Relaxed crystal structures

Bi4Ti12N9 (C2/m), relaxed in r2SCAN:
{"group": "C2/m", "cell": {"a": 5.252, "b": 9.101, "c": 15.9, "beta": 87.03}, "sites": [["N", "2a", 0, 0, 0], ["N", "4g", 0, 0.3336, 0], ["Ti", "4i", 0.3215, 0, 0.0783], ["Ti", "8j", 0.321, 0.3335, 0.0776], ["N", "4i", 0.645, 0, 0.1539], ["N", "8j", 0.6411, 0.332, 0.1543], ["Ti", "4i", -0.0379, 0, 0.2225], ["Ti", "8j", -0.034, 0.3324, 0.2226], ["Bi", "8j", 0.2758, 0.3336, 0.3764]]}

Ti4Sn2N3 (P-3m1), relaxed in r2SCAN:
{"group": "P-3m1", "cell": {"a": 3.05, "c": 15.594}, "sites": [["N", "1a", 0, 0, 0], ["Ti", "2d", "1/3", "2/3", 0.0793], ["N", "2d", "2/3", "1/3", 0.1563], ["Ti", "2c", 0, 0, 0.227], ["Sn", "2d", "1/3", "2/3", 0.3861]]}

Cd2Ti4N3 (P63mc), relaxed in r2SCAN:
{"group": "P6_3mc", "cell": {"a": 3.022, "c": 28.954}, "sites": [["Cd", "2a", 0, 0, 0.0448], ["Ti", "2b", "1/3", "2/3", 0.1282], ["N", "2b", "2/3", "1/3", 0.1657], ["Ti", "2a", 0, 0, 0.2076], ["N", "2b", "1/3", "2/3", 0.2505], ["Ti", "2b", "2/3", "1/3", 0.2932], ["N", "2a", 0, 0, 0.3352], ["Ti", "2b", "1/3", "2/3", 0.3728], ["Cd", "2b", "2/3", "1/3", 0.4564]]}

Li2Ti7N8 (P-3m1), relaxed in r2SCAN:
{"group": "P-3m1", "cell": {"a": 3.008, "c": 20.06}, "sites": [["Ti", "1a", 0, 0, 0], ["N", "2d", "1/3", "2/3", 0.0607], ["Ti", "2d", "2/3", "1/3", 0.1214], ["N", "2c", 0, 0, 0.1818], ["Ti", "2d", "1/3", "2/3", 0.2428], ["N", "2d", "2/3", "1/3", 0.3036], ["Ti", "2c", 0, 0, 0.3649], ["N", "2d", "1/3", "2/3", 0.4221], ["Li", "2d", "2/3", "1/3", 0.4645]]}

Li2Ti4N5 (P-3m1), relaxed in r2SCAN:
{"group": "P-3m1", "cell": {"a": 2.99, "c": 15.125}, "sites": [["N", "1a", 0, 0, 0], ["Ti", "2d", "1/3", "2/3", 0.0798], ["N", "2d", "2/3", "1/3", 0.1615], ["Ti", "2c", 0, 0, 0.2459], ["N", "2d", "1/3", "2/3", 0.3165], ["Li", "2d", "2/3", "1/3", 0.3883]]}

Cd2Ti4N3 (P-6m2), relaxed in r2SCAN:
{"group": "P-6m2", "cell": {"a": 3.024, "c": 28.937}, "sites": [["Cd", "1e", "2/3", "1/3", 0], ["Ti", "2g", 0, 0, 0.0846], ["N", "2h", "1/3", "2/3", 0.122], ["Ti", "2i", "2/3", "1/3", 0.164], ["N", "2g", 0, 0, 0.2069], ["Ti", "2h", "1/3", "2/3", 0.2495], ["N", "2i", "2/3", "1/3", 0.2916], ["Ti", "2g", 0, 0, 0.3291], ["Cd", "2h", "1/3", "2/3", 0.4123], ["Cd", "1b", 0, 0, 0.5]]}
